Relaxed surfaces of KTiW3N16Si8 (P-6m2)

Miller indices refer to the conventional cell with roughly a = 5.8 Å, c = 12.1 Å. A slab's termination, or an adsorbate's site, needn't be the most stable one. Unless it was free, the lattice is the bulk crystal's, which may come from another functional.

A (0001) slab (2 K, 32 N, 16 Si, 2 Ti and 6 W atoms), relaxed in r2SCAN:
58
Lattice="5.8031 0 0 0 10.0513 0 0 0 27.615" pbc="T T F"
K 0 10.041 8.068
N 1.441 0.829 10.306
N 4.362 0.829 10.306
N 0 3.341 10.3
N 2.902 3.345 10.305
N 1.45 5.868 10.313
N 4.353 5.868 10.313
N 0 8.393 10.314
N 2.902 8.387 10.317
Si 2.902 1.683 10.841
Si 1.451 4.189 10.848
Si 4.352 4.189 10.848
Si 0 6.694 10.84
Si 0 1.692 10.899
Si 2.902 6.696 10.862
Si 1.46 9.208 10.912
Si 4.343 9.208 10.912
N 0 1.669 12.585
N 2.902 1.663 12.554
N 1.444 4.181 12.556
N 4.359 4.181 12.556
N 0 6.714 12.556
N 2.902 6.717 12.569
N 1.453 9.216 12.598
N 4.35 9.216 12.598
Ti 0 0 13.834
W 1.446 2.516 13.801
W 4.357 2.516 13.801
W 0 5.02 13.788
Ti 2.902 5.026 13.781
W 1.455 7.541 13.814
W 4.348 7.541 13.814
W 2.902 10.046 13.827
N 0 1.692 15.046
N 1.449 4.19 15.017
N 4.354 4.19 15.017
N 2.902 6.694 15.03
N 2.902 1.688 15.059
N 0 6.688 15.061
N 1.457 9.207 15.059
N 4.346 9.207 15.059
Si 1.442 4.183 16.703
Si 4.362 4.183 16.703
Si 2.902 6.718 16.716
Si 0 1.67 16.753
Si 2.902 1.668 16.775
Si 0 6.708 16.774
Si 1.45 9.215 16.767
Si 4.353 9.215 16.767
N 1.451 0.842 17.302
N 4.352 0.842 17.302
N 0 3.361 17.298
N 2.902 3.368 17.301
N 1.461 5.854 17.309
N 4.343 5.854 17.309
N 0 8.37 17.31
N 2.902 8.367 17.315
K 2.902 5.016 19.547

A (11-21) slab (4 K, 64 N, 32 Si, 4 Ti and 12 W atoms), relaxed in r2SCAN with the first 46 atoms held:
116
Lattice="10.0513 0 0 5.0256 12.3993 0 0 0 27.079" pbc="T T F"
W 5.021 10.362 11.42
Ti 10.051 10.362 11.42
N 6.701 11.583 11.714
N 11.73 11.557 11.708
N 5.859 6.617 12.018
N 10.885 6.621 12.004
Si 6.707 0.806 12.105
Si 1.675 0.854 12.116
Si 4.185 7.181 12.142
N 3.359 1.367 12.239
N 8.376 1.358 12.237
Si 9.211 7.178 12.151
N 4.186 8.829 12.54
N 9.212 8.827 12.546
K 5.026 3.823 12.831
W 7.541 10.022 12.835
W 12.566 10.024 12.827
N 9.212 11.217 13.121
N 14.238 11.218 13.115
N 3.359 6.28 13.422
N 8.376 6.289 13.424
Si 4.185 0.466 13.52
Si 9.211 0.468 13.51
Si 11.727 6.792 13.545
N 5.859 1.029 13.643
Si 6.707 6.84 13.557
N 0.833 1.026 13.657
N 11.727 8.462 13.947
N 6.705 8.488 13.954
Ti 5.026 9.683 14.241
W 10.047 9.683 14.241
N 6.705 10.878 14.529
N 11.727 10.904 14.535
N 5.859 5.942 14.825
N 10.885 5.938 14.839
Si 1.681 0.127 14.926
Si 6.701 0.175 14.937
Si 4.185 6.499 14.972
Si 9.211 6.502 14.963
N 3.35 0.679 15.058
N 8.384 0.688 15.06
N 4.186 8.148 15.367
N 9.212 8.15 15.361
W 7.541 9.345 15.648
K 10.051 3.144 15.652
W 12.566 9.343 15.656
N 3.317 7.566 7.844
N 8.336 7.445 7.896
N 6.571 9.784 8.12
Si 6.89 8.167 8.173
Si 11.906 8.181 8.174
N 11.551 9.814 8.193
Ti 5.197 10.999 8.619
W 10.1 11.017 8.708
N 6.547 12.334 8.707
N 11.554 12.326 8.77
K 8.997 4.672 8.866
N 5.843 7.292 9.247
N 10.865 7.284 9.238
Si 4.163 7.788 9.265
Si 9.197 7.817 9.284
Si 1.875 1.342 9.485
Si 6.868 1.382 9.497
N 3.317 2.104 9.512
N 8.336 2.104 9.496
N 4.119 9.516 9.684
N 9.162 9.505 9.671
W 7.506 10.723 9.924
W 12.529 10.698 9.984
N 14.162 11.9 10.238
N 9.167 11.925 10.258
Si 4.159 1.227 10.648
N 3.359 6.98 10.641
N 8.38 6.979 10.645
Si 9.193 1.214 10.655
N 0.816 1.671 10.836
Si 6.702 7.455 10.751
Si 11.74 7.459 10.756
N 5.844 1.696 10.861
N 6.694 9.162 11.122
N 11.733 9.163 11.107
N 14.247 10.54 15.937
N 9.222 10.555 15.947
N 8.349 5.609 16.221
N 3.303 5.705 16.274
Si 9.2 12.238 16.326
Si 14.234 12.211 16.346
N 0.831 0.312 16.439
N 5.848 0.369 16.436
Si 6.661 6.046 16.416
Si 11.666 6.181 16.465
N 6.679 7.77 16.789
N 11.665 7.865 16.909
W 5.001 8.97 17.053
Ti 10.067 9.067 17.077
N 6.648 10.141 17.368
N 11.739 10.265 17.397
N 5.759 5.222 17.573
N 10.787 5.268 17.576
Si 4.352 6.075 17.602
Si 9.28 5.875 17.67
Si 6.614 11.854 17.819
Si 11.695 11.961 17.819
N 8.301 12.376 17.839
N 8.348 0.037 17.85
K 5.322 2.596 18.41
N 4.076 7.502 18.418
W 7.773 8.579 18.38
W 12.903 9.027 18.483
N 8.534 6.913 18.713
Si 9.351 11.495 18.905
N 9.025 9.869 18.99
Si 14.246 11.481 19.051
N 5.745 11.951 19.229
N 10.754 12.284 19.166
N 13.291 10.307 19.765

A (10-10) slab (3 K, 48 N, 24 Si, 3 Ti and 9 W atoms), relaxed in r2SCAN with the first 32 atoms held:
87
Lattice="5.8031 0 0 0 12.055 0 0 0 30.6369" pbc="T T F"
W 0 0 12.81
Ti 2.902 0 12.806
K 2.902 6.028 12.806
N 1.448 1.229 13.645
N 4.355 1.229 13.645
Si 1.446 2.924 13.646
Si 4.357 2.924 13.646
Si 1.446 9.131 13.646
Si 4.357 9.131 13.646
N 1.448 10.826 13.645
N 4.355 10.826 13.645
N 0 3.492 14.481
N 2.902 3.501 14.473
N 0 8.563 14.481
N 2.902 8.554 14.473
W 1.447 0 15.316
W 4.356 0 15.316
N 0 1.229 16.152
N 2.902 1.256 16.156
Si 0 2.924 16.15
Si 2.902 2.973 16.156
Si 0 9.131 16.15
Si 2.902 9.082 16.156
N 0 10.826 16.152
N 2.902 10.799 16.156
N 1.444 3.501 16.998
N 4.36 3.501 16.998
N 1.444 8.554 16.998
N 4.36 8.554 16.998
Ti 0 0 17.831
W 2.902 0 17.836
K 0 6.028 17.831
Ti 0 0 7.82
W 2.902 0 7.887
N 1.466 1.294 8.411
N 4.338 1.294 8.411
N 1.466 10.761 8.411
N 4.338 10.761 8.411
Si 1.386 3.072 8.532
Si 4.417 3.072 8.532
Si 1.386 8.983 8.532
Si 4.417 8.983 8.532
N 2.902 3.474 9.418
N 2.902 8.581 9.418
N 0 3.484 9.548
N 0 8.571 9.548
W 1.425 0 10.239
W 4.379 0 10.239
N 0 1.238 11.129
N 2.902 1.218 11.063
Si 2.902 2.936 11.084
Si 2.902 9.119 11.084
N 0 10.817 11.129
N 2.902 10.837 11.063
Si 0 2.976 11.165
Si 0 9.079 11.165
N 1.47 3.471 11.98
N 4.333 3.471 11.98
N 1.47 8.584 11.98
N 4.333 8.584 11.98
N 1.466 1.183 18.706
N 4.337 1.183 18.706
Si 1.454 2.942 18.7
Si 4.349 2.942 18.7
Si 1.454 9.113 18.7
Si 4.349 9.113 18.7
N 1.466 10.872 18.706
N 4.337 10.872 18.706
N 0 3.482 19.425
N 2.902 3.465 19.436
N 0 8.573 19.425
N 2.902 8.59 19.436
W 1.455 0 20.523
W 4.348 0 20.523
N 2.902 1.249 21.137
N 0 1.267 21.092
N 0 10.788 21.092
N 2.902 10.806 21.137
Si 2.902 3.033 21.225
Si 0 3.072 21.241
Si 0 8.983 21.241
Si 2.902 9.022 21.225
N 1.461 3.594 21.852
N 4.342 3.594 21.852
N 1.461 8.461 21.852
N 4.342 8.461 21.852
K 2.902 6.028 22.744

A (11-23) slab (5 K, 80 N, 40 Si, 5 Ti and 15 W atoms), relaxed in r2SCAN with the first 75 atoms held:
145
Lattice="10.0513 0 0 5.0256 14.8693 0 0 0 30.2506" pbc="T T F"
W 5.021 6.376 12.182
Ti 10.051 6.376 12.182
N 3.359 1.839 12.485
N 8.376 1.847 12.49
N 4.186 4.532 12.636
N 9.212 4.529 12.641
Si 4.185 9.593 12.722
Si 9.211 9.599 12.714
Si 1.675 2.267 12.794
Si 6.707 2.307 12.822
N 6.701 7.394 12.917
N 11.73 7.373 12.901
N 5.859 10.068 13.049
N 10.885 10.06 13.061
W 2.515 5.529 13.355
W 7.541 5.524 13.361
K 5.026 12.962 13.358
N 0.833 0.986 13.667
N 5.859 0.994 13.655
N 1.675 3.659 13.799
N 6.705 3.681 13.815
Si 11.732 8.747 13.894
Si 6.701 8.787 13.923
Si 4.185 1.454 14.003
Si 9.211 1.46 13.994
N 4.186 6.525 14.075
N 9.212 6.521 14.08
N 3.35 9.207 14.226
N 8.384 9.214 14.231
Ti 5.026 4.678 14.534
W 10.047 4.678 14.534
N 3.35 0.148 14.843
N 8.384 0.141 14.837
N 4.186 2.83 14.994
N 9.212 2.834 14.988
Si 6.701 0.568 15.146
Si 4.185 7.901 15.066
Si 9.211 7.895 15.074
Si 1.681 0.608 15.175
N 6.705 5.674 15.254
N 11.727 5.696 15.27
N 5.859 8.361 15.413
N 10.885 8.369 15.402
W 2.515 3.826 15.714
W 7.541 3.831 15.707
K 10.051 11.263 15.71
N 5.859 14.165 16.008
N 10.885 14.156 16.019
N 1.679 1.983 16.167
N 6.701 1.961 16.151
Si 6.707 7.048 16.246
Si 11.727 7.088 16.275
Si 9.211 14.631 16.347
N 4.186 4.823 16.433
N 9.212 4.827 16.427
Si 14.236 14.625 16.355
N 3.359 7.516 16.584
N 8.376 7.508 16.578
W 5.021 2.979 16.887
Ti 10.051 2.979 16.887
N 8.384 13.311 17.19
N 13.402 13.319 17.195
N 4.186 1.135 17.341
N 9.212 1.131 17.346
Si 4.185 6.196 17.426
Si 9.211 6.202 17.418
Si 6.701 13.739 17.498
Si 11.732 13.779 17.527
N 1.679 3.975 17.606
N 6.701 3.997 17.622
N 5.859 6.671 17.754
N 10.885 6.662 17.766
W 2.515 2.132 18.06
W 7.541 2.127 18.066
K 5.026 9.564 18.063
K 7.536 2.403 7.638
N 8.314 4.985 7.816
N 3.327 5.107 7.808
Si 11.915 5.565 8.349
Si 6.895 5.604 8.373
N 6.565 7.125 8.875
N 5.859 4.341 9.01
N 10.876 4.339 9.004
N 11.556 7.077 8.959
Si 4.167 4.803 9.221
Si 9.209 4.796 9.234
Ti 5.189 8.03 9.839
W 10.101 7.986 9.899
N 3.361 3.527 10.178
N 8.372 3.513 10.179
N 4.136 6.241 10.247
N 9.163 6.22 10.22
N 11.561 9.194 10.443
N 6.556 9.258 10.386
Si 1.69 3.933 10.478
Si 6.704 3.952 10.503
W 7.518 7.279 10.917
W 2.479 7.219 10.967
N 5.863 2.691 11.344
N 10.884 2.684 11.337
N 11.74 5.38 11.439
N 6.701 5.388 11.454
Si 4.191 3.14 11.642
Si 9.217 3.131 11.652
N 4.132 8.221 11.668
N 9.174 8.244 11.685
Si 6.917 10.222 11.658
Si 11.944 10.235 11.68
N 8.37 10.923 12.022
N 13.408 10.897 11.996
K 9.394 13.458 12.334
N 10.868 12.477 18.194
N 5.827 12.499 18.269
N 1.67 0.266 18.54
N 6.681 0.274 18.594
Si 6.692 5.4 18.64
Si 11.702 5.378 18.625
Si 9.43 13.138 18.585
Si 14.445 13.228 18.603
N 4.186 3.121 18.795
N 9.206 3.129 18.78
N 3.33 5.811 18.893
N 8.361 5.799 18.892
W 10.009 1.26 19.202
Ti 5.05 1.249 19.254
Si 4.155 4.566 19.789
Si 9.181 4.551 19.799
N 9.016 14.094 19.863
N 14.142 14.254 19.885
N 1.581 2.235 19.966
N 6.678 2.284 20.02
N 10.853 4.937 20.061
N 5.825 4.976 20.063
W 2.725 0.528 20.395
W 7.864 0.751 20.553
Si 1.551 3.669 21.032
Si 6.614 3.738 21.065
N 3.234 4.136 21.215
N 8.303 4.136 21.246
N 3.634 1.445 21.695
Si 9.184 2.862 22.044
Si 4.224 2.981 22.006
N 8.283 1.454 22.198
N 10.736 3.202 22.367
N 5.717 3.407 22.42

A (11-22) slab (4 K, 64 N, 32 Si, 4 Ti and 12 W atoms), relaxed in r2SCAN with the first 54 atoms held:
116
Lattice="10.0513 0 0 0 13.3791 0 0 0 27.7539" pbc="T T F"
N 0.833 4.564 11.695
N 5.859 4.558 11.708
K 5.026 1.655 11.913
Si 4.185 5.083 11.947
Ti 0 8.345 11.913
W 5.021 8.345 11.913
Si 4.185 11.607 11.879
Si 9.211 11.611 11.87
Si 9.211 5.078 11.956
N 0.833 12.125 12.131
N 5.859 12.132 12.118
N 1.679 9.452 12.446
N 6.701 9.477 12.458
N 4.186 6.61 12.684
N 9.212 6.607 12.69
N 3.359 3.932 13.009
N 8.376 3.94 13.013
Si 1.675 4.407 13.238
W 2.515 7.717 13.216
W 7.541 7.714 13.224
Si 1.681 10.98 13.181
Si 6.701 11.024 13.203
Si 6.707 4.451 13.259
N 3.35 11.491 13.427
N 8.384 11.499 13.431
N 4.186 8.824 13.75
N 9.212 8.822 13.756
N 1.675 5.955 13.983
N 6.705 5.979 13.994
N 0.833 3.3 14.323
N 5.859 3.306 14.31
K 0 0.397 14.527
Ti 5.026 7.086 14.527
W 10.047 7.086 14.527
Si 9.211 10.348 14.493
Si 4.185 10.353 14.484
Si 4.185 3.82 14.571
Si 9.211 3.824 14.562
N 0.833 10.873 14.732
N 5.859 10.867 14.745
N 1.675 8.218 15.072
N 6.705 8.194 15.06
N 4.186 5.348 15.304
N 9.212 5.351 15.299
N 3.35 2.682 15.627
N 8.384 2.673 15.623
W 2.515 6.455 15.838
W 7.541 6.459 15.831
Si 6.707 9.721 15.796
Si 1.675 9.766 15.817
Si 6.701 3.149 15.852
Si 1.681 3.193 15.873
N 3.359 10.241 16.046
N 8.376 10.232 16.042
N 3.328 6.347 7.822
N 8.348 6.277 7.831
Si 1.858 6.867 8.262
Si 6.9 6.88 8.266
N 1.508 8.46 8.637
N 6.564 8.469 8.564
N 0.829 5.777 9.13
N 5.85 5.799 9.138
Si 9.201 6.247 9.256
Si 4.173 6.277 9.256
Ti 5.2 9.544 9.3
W 0.047 9.51 9.387
N 1.512 10.794 9.725
N 6.564 10.843 9.652
N 9.169 7.829 10.028
N 4.124 7.872 10.036
N 3.362 5.19 10.436
N 8.381 5.155 10.444
K 9.262 2.075 10.461
W 7.518 8.992 10.518
Si 6.708 5.64 10.637
Si 1.695 5.653 10.641
W 2.477 8.958 10.575
Si 6.919 12.029 10.721
Si 1.892 12.054 10.743
N 3.356 12.758 10.935
N 8.369 12.789 10.95
N 4.129 10.068 11.083
N 9.171 10.09 11.098
N 1.686 7.231 11.359
N 6.698 7.224 11.369
N 4.191 7.573 16.363
N 9.215 7.564 16.386
N 6.698 4.709 16.634
N 1.66 4.725 16.683
N 0.816 2.035 16.766
N 5.829 2.068 16.834
Si 4.387 2.835 17.028
Si 9.431 2.753 17.028
W 4.992 5.803 17.113
Si 4.166 9.125 17.125
Si 9.202 9.149 17.121
K 5.457 12.677 17.085
Ti 0.027 5.799 17.156
N 0.818 9.607 17.305
N 5.842 9.606 17.307
N 6.61 6.908 17.685
N 1.659 6.951 17.74
N 9.02 3.926 18.116
N 4.088 4.069 18.11
W 7.756 5.3 18.415
W 2.851 5.539 18.528
Si 6.593 8.495 18.491
Si 1.599 8.561 18.511
N 3.29 8.993 18.625
N 8.272 8.993 18.599
N 8.64 6.428 19.565
Si 4.171 7.864 19.627
Si 9.254 7.982 19.584
N 5.716 8.296 19.883
N 0.698 8.482 19.902
N 3.269 6.513 20.036

A (11-22) slab (4 K, 64 N, 32 Si, 4 Ti and 12 W atoms), relaxed in r2SCAN:
116
Lattice="10.0513 0 0 0 13.3791 0 0 0 29.0676" pbc="T T F"
N 8.228 8.955 7.664
N 0.692 7.247 7.917
Si 9.23 7.71 8.191
N 3.252 6.432 9.124
N 8.331 6.486 9.146
Si 1.68 6.982 9.243
W 7.912 9.972 9.172
Si 6.768 6.918 9.573
N 9.191 11.354 9.627
N 6.563 8.551 9.851
N 1.567 8.471 10.205
N 0.81 5.81 10.449
N 5.81 5.844 10.443
K 1.388 2.685 10.539
Si 4.077 6.343 10.53
Si 9.238 6.293 10.661
W 0.023 9.627 10.66
Ti 5.047 9.618 10.661
Si 9.471 12.583 10.74
N 0.795 0.049 10.943
N 6.634 10.764 10.896
N 4.154 7.93 11.314
N 1.631 10.76 11.296
N 9.177 7.88 11.384
N 3.335 5.224 11.727
N 8.355 5.222 11.738
W 7.504 9.022 11.84
Si 6.705 12.235 11.826
Si 1.67 5.729 11.94
W 2.452 9.034 11.909
Si 1.75 12.406 11.92
Si 6.682 5.657 11.962
N 8.386 12.629 12.105
N 3.313 12.878 12.301
N 4.17 10.15 12.371
N 9.173 10.065 12.452
N 1.676 7.267 12.713
N 6.686 7.251 12.659
N 0.841 4.599 13.033
N 5.842 4.583 13.026
K 4.936 1.56 13.24
Si 4.171 5.096 13.232
Ti 10.048 8.339 13.242
W 4.998 8.377 13.183
Si 4.14 11.724 13.155
Si 9.208 5.055 13.265
Si 9.238 11.607 13.256
N 5.873 12.082 13.393
N 0.807 12.128 13.52
N 6.706 9.466 13.724
N 1.669 9.451 13.782
N 4.169 6.64 13.976
N 9.201 6.6 14.029
N 3.34 3.97 14.305
N 8.387 3.968 14.322
W 2.509 7.729 14.533
W 7.535 7.702 14.535
Si 1.687 11.02 14.507
Si 6.689 11.016 14.506
Si 1.664 4.415 14.561
Si 6.712 4.411 14.561
N 3.361 11.463 14.746
N 8.366 11.462 14.763
N 4.175 8.831 15.039
N 9.195 8.791 15.092
N 1.68 5.965 15.343
N 6.695 5.98 15.286
N 5.832 3.303 15.547
N 0.848 3.349 15.674
K 9.962 0.492 15.827
Si 4.212 3.824 15.812
Ti 5.023 7.093 15.825
Si 9.196 10.335 15.836
Si 4.183 10.376 15.802
Si 9.165 3.708 15.912
W 10.024 7.054 15.885
N 0.817 10.848 16.041
N 5.867 10.832 16.035
N 1.661 8.18 16.408
N 6.702 8.164 16.355
N 4.148 5.366 16.616
N 9.196 5.281 16.697
N 8.339 2.553 16.767
N 3.361 2.802 16.963
Si 6.776 3.026 17.148
Si 6.696 9.702 17.128
Si 1.657 9.774 17.106
Si 1.679 3.196 17.242
W 2.479 6.409 17.228
W 7.478 6.397 17.159
N 3.33 10.21 17.33
N 8.36 10.207 17.34
N 4.151 7.551 17.683
N 6.657 4.672 17.771
N 9.179 7.501 17.754
N 5.821 2.003 18.125
N 1.609 4.667 18.171
Si 4.446 2.848 18.327
Ti 0.022 5.814 18.406
W 5.049 5.804 18.408
Si 4.213 9.139 18.407
Si 9.103 9.088 18.538
K 6.414 12.747 18.528
N 0.784 9.587 18.624
N 5.836 9.621 18.618
N 6.593 6.96 18.862
N 1.537 6.881 19.217
N 4.165 4.077 19.44
Si 1.742 8.513 19.495
Si 6.706 8.449 19.825
W 2.887 5.46 19.895
N 3.305 8.945 19.922
N 8.277 8.999 19.944
Si 4.204 7.721 20.876
N 5.717 8.185 21.151
N 3.203 6.476 21.404

A (10-11) slab (3 K, 48 N, 24 Si, 3 Ti and 9 W atoms), relaxed in r2SCAN with the first 31 atoms held:
87
Lattice="5.8031 0 0 2.9016 13.0606 0 0 0 29.4623" pbc="T T F"
N 2.902 10.973 12.405
N 5.803 10.997 12.419
Si 1.446 6.17 13.132
Si 4.357 6.17 13.132
Si 2.902 12.539 13.055
Si 5.803 12.582 13.08
Ti 2.902 9.193 13.482
W 5.803 9.191 13.486
N 2.902 5.32 13.673
N 5.803 5.326 13.684
N 4.355 7.736 13.783
N 7.251 7.736 13.783
N 4.345 12.745 14.059
N 7.261 12.745 14.059
N 4.355 10.004 14.729
N 7.251 10.004 14.729
Si 2.902 5.159 15.43
Si 5.803 5.207 15.443
Si 4.357 11.569 15.383
Si 7.249 11.569 15.383
K 5.803 1.696 15.801
W 4.356 8.227 15.799
W 7.25 8.227 15.799
N 1.444 4.349 16.004
N 4.36 4.349 16.004
N 2.902 6.744 16.091
N 5.803 6.771 16.098
N 2.902 11.783 16.367
N 5.803 11.771 16.371
N 5.803 9.04 17.044
N 2.902 9.063 17.057
N 2.902 12.762 7.814
Si 5.803 1.483 8.225
Si 2.902 2.011 8.422
Si 4.412 8.122 8.417
Si 7.194 8.122 8.417
N 4.36 9.801 8.947
N 7.247 9.801 8.947
W 2.902 11.317 8.9
N 2.902 7.366 9.025
Ti 5.803 11.182 8.955
N 5.803 7.308 9.14
N 1.48 1.575 9.401
N 4.323 1.575 9.401
N 4.35 11.989 10.143
N 7.256 11.989 10.143
Si 1.449 0.526 10.767
Si 4.354 0.526 10.767
Si 2.902 7.14 10.77
Si 5.803 7.085 10.83
W 4.352 10.157 11.131
W 7.255 10.157 11.131
K 2.902 3.648 11.307
N 1.468 6.292 11.378
N 4.335 6.292 11.378
N 2.902 8.717 11.428
N 5.803 8.689 11.475
N 2.902 0.682 11.757
N 5.803 0.666 11.753
Si 5.803 10.644 17.748
Si 1.463 4.214 17.781
Si 4.34 4.214 17.781
Si 2.902 10.676 17.765
W 2.902 7.27 18.13
N 2.902 3.399 18.215
N 5.803 3.385 18.239
Ti 5.803 7.274 18.189
N 1.433 5.801 18.488
N 4.37 5.801 18.488
N 4.356 10.783 18.648
N 7.25 10.783 18.648
N 4.341 8.012 19.402
N 7.266 8.012 19.402
Si 5.803 2.594 19.829
Si 2.902 3.073 19.997
Si 4.356 9.723 20.156
Si 7.25 9.723 20.156
N 1.482 2.283 20.402
N 4.322 2.283 20.402
N 2.902 4.77 20.569
W 1.588 6.274 20.575
W 4.215 6.274 20.575
N 2.902 9.961 20.91
N 5.803 9.974 20.912
K 5.803 12.867 21.172
N 5.803 5.945 21.475
N 2.902 7.158 21.568

A (11-20) slab (4 K, 64 N, 32 Si, 4 Ti and 12 W atoms), relaxed in r2SCAN with the first 58 atoms held:
116
Lattice="10.0513 0 0 0 12.055 0 0 0 25.7227" pbc="T T F"
W 2.515 0 10.693
W 7.541 0 10.685
N 4.186 1.229 10.692
N 9.212 1.229 10.686
Si 4.185 2.924 10.694
Si 9.211 2.924 10.684
N 0.833 3.501 10.696
N 5.859 3.501 10.682
N 0.833 8.554 10.696
N 5.859 8.554 10.682
Si 4.185 9.131 10.694
Si 9.211 9.131 10.684
N 4.186 10.826 10.692
N 9.212 10.826 10.686
Ti 0 0 12.14
W 5.021 0 12.14
N 1.679 1.229 12.14
N 6.701 1.256 12.14
Si 1.681 2.924 12.14
Si 6.701 2.973 12.14
N 3.35 3.492 12.14
N 8.384 3.501 12.14
K 0 6.028 12.14
N 3.35 8.563 12.14
N 8.384 8.554 12.14
Si 1.681 9.131 12.14
Si 6.701 9.082 12.14
N 1.679 10.826 12.14
N 6.701 10.799 12.14
W 2.515 0 13.586
W 7.541 0 13.594
N 4.186 1.229 13.587
N 9.212 1.229 13.593
Si 4.185 2.924 13.585
Si 9.211 2.924 13.595
N 0.833 3.501 13.583
N 5.859 3.501 13.598
N 0.833 8.554 13.583
N 5.859 8.554 13.598
Si 4.185 9.131 13.585
Si 9.211 9.131 13.595
N 4.186 10.826 13.587
N 9.212 10.826 13.593
Ti 5.026 0 15.041
W 10.047 0 15.041
N 6.705 1.229 15.041
N 1.675 1.256 15.041
Si 6.707 2.924 15.041
Si 1.675 2.973 15.041
N 3.359 3.501 15.041
N 8.376 3.492 15.041
K 5.026 6.028 15.041
N 3.359 8.554 15.041
N 8.376 8.563 15.041
Si 1.675 9.082 15.041
Si 6.707 9.131 15.041
N 1.675 10.799 15.041
N 6.705 10.826 15.041
N 8.871 1.465 7.399
N 8.871 10.59 7.399
N 3.834 1.381 7.499
N 3.834 10.674 7.499
W 7.792 0 7.85
W 2.605 0 7.872
N 0.807 3.552 7.851
N 5.778 3.59 7.882
N 0.807 8.503 7.851
N 5.778 8.465 7.882
Si 4.319 2.873 7.993
Si 9.36 2.951 7.969
Si 9.36 9.104 7.969
Si 4.319 9.182 7.993
N 6.654 1.221 9.149
K 5.094 6.028 9.149
N 6.654 10.834 9.149
Ti 5.015 0 9.194
W 10.014 0 9.162
N 1.613 1.239 9.247
Si 1.635 3.022 9.186
Si 6.669 2.97 9.163
Si 1.635 9.033 9.186
Si 6.669 9.085 9.163
N 1.613 10.816 9.247
N 3.323 3.486 9.277
N 8.345 3.484 9.264
N 3.323 8.569 9.277
N 8.345 8.571 9.264
W 7.494 0 16.519
N 9.14 1.215 16.543
N 4.143 1.255 16.537
Si 9.189 2.96 16.54
N 0.809 3.488 16.476
N 5.846 3.503 16.459
N 0.809 8.567 16.476
N 5.846 8.552 16.459
Si 9.189 9.095 16.54
N 4.143 10.8 16.537
N 9.14 10.84 16.543
W 2.494 0 16.582
Si 4.162 2.999 16.554
Si 4.162 9.057 16.554
Si 1.876 2.845 17.717
Si 6.876 2.879 17.713
Si 1.876 9.211 17.717
Si 6.876 9.176 17.713
W 5.061 0 17.827
K 9.648 6.028 17.798
Ti 0.168 0 17.922
N 3.314 3.602 17.857
N 8.345 3.584 17.862
N 3.314 8.453 17.857
N 8.345 8.471 17.862
N 6.536 1.288 18.068
N 6.536 10.767 18.068
N 1.521 1.303 18.152
N 1.521 10.752 18.152

A (10-11) slab (3 K, 48 N, 24 Si, 3 Ti and 9 W atoms), relaxed in r2SCAN with the first 41 atoms held:
87
Lattice="5.8031 0 0 2.9016 13.0606 0 0 0 30.4034" pbc="T T F"
Si 2.902 12.539 12.342
Si 1.446 6.17 12.419
Si 4.357 6.17 12.419
Si 5.803 12.582 12.366
Ti 2.902 9.193 12.768
W 5.803 9.191 12.773
N 2.902 5.32 12.96
N 5.803 5.326 12.971
N 4.355 7.736 13.07
N 7.251 7.736 13.07
N 4.345 12.745 13.346
N 7.261 12.745 13.346
N 4.355 10.004 14.016
N 7.251 10.004 14.016
Si 2.902 5.159 14.716
Si 5.803 5.207 14.73
Si 4.357 11.569 14.669
Si 7.249 11.569 14.669
K 5.803 1.696 15.088
W 4.356 8.227 15.085
W 7.25 8.227 15.085
N 1.444 4.349 15.29
N 4.36 4.349 15.29
N 2.902 6.744 15.377
N 5.803 6.771 15.384
N 2.902 11.783 15.654
N 5.803 11.771 15.658
N 5.803 9.04 16.33
N 2.902 9.063 16.344
Si 2.902 10.648 17.005
Si 5.803 10.605 16.981
Si 1.456 4.236 17.057
Si 4.347 4.236 17.057
W 2.902 7.257 17.411
Ti 5.803 7.259 17.407
N 2.902 3.392 17.61
N 5.803 3.386 17.598
N 1.454 5.802 17.709
N 4.349 5.802 17.709
N 4.36 10.811 17.985
N 7.247 10.811 17.985
Si 4.405 8.005 7.636
Si 7.201 8.005 7.636
N 4.335 9.693 8.22
N 7.271 9.693 8.22
W 2.902 11.093 8.241
Ti 5.803 11.118 8.188
N 2.902 7.282 8.316
N 5.803 7.239 8.41
N 4.332 12.069 9.229
N 7.274 12.069 9.229
Si 1.453 0.649 9.988
Si 4.351 0.649 9.988
Si 2.902 7.147 10.056
Si 5.803 7.079 10.101
K 2.902 3.671 10.232
W 4.38 10.175 10.402
W 7.227 10.175 10.402
N 1.467 6.307 10.669
N 4.336 6.307 10.669
N 2.902 8.737 10.697
N 5.803 8.693 10.745
N 5.803 0.613 11.041
N 2.902 0.623 11.057
N 2.902 10.968 11.644
N 5.803 10.983 11.689
N 4.334 8.008 18.663
N 7.273 8.008 18.663
Si 4.35 9.659 19.335
Si 7.256 9.659 19.335
Si 2.902 3.123 19.388
Si 5.803 3.088 19.404
N 1.462 2.375 19.816
N 4.341 2.375 19.816
N 2.902 4.809 19.946
N 5.803 4.814 19.924
W 1.462 6.206 19.87
W 4.341 6.206 19.87
N 2.902 9.826 20.23
N 5.803 9.842 20.223
K 2.902 0.133 20.678
N 2.902 7.108 20.922
N 5.803 7.14 20.863
Si 2.902 8.738 21.696
Si 5.803 8.737 21.687
N 4.356 8.916 22.477
N 7.25 8.916 22.477
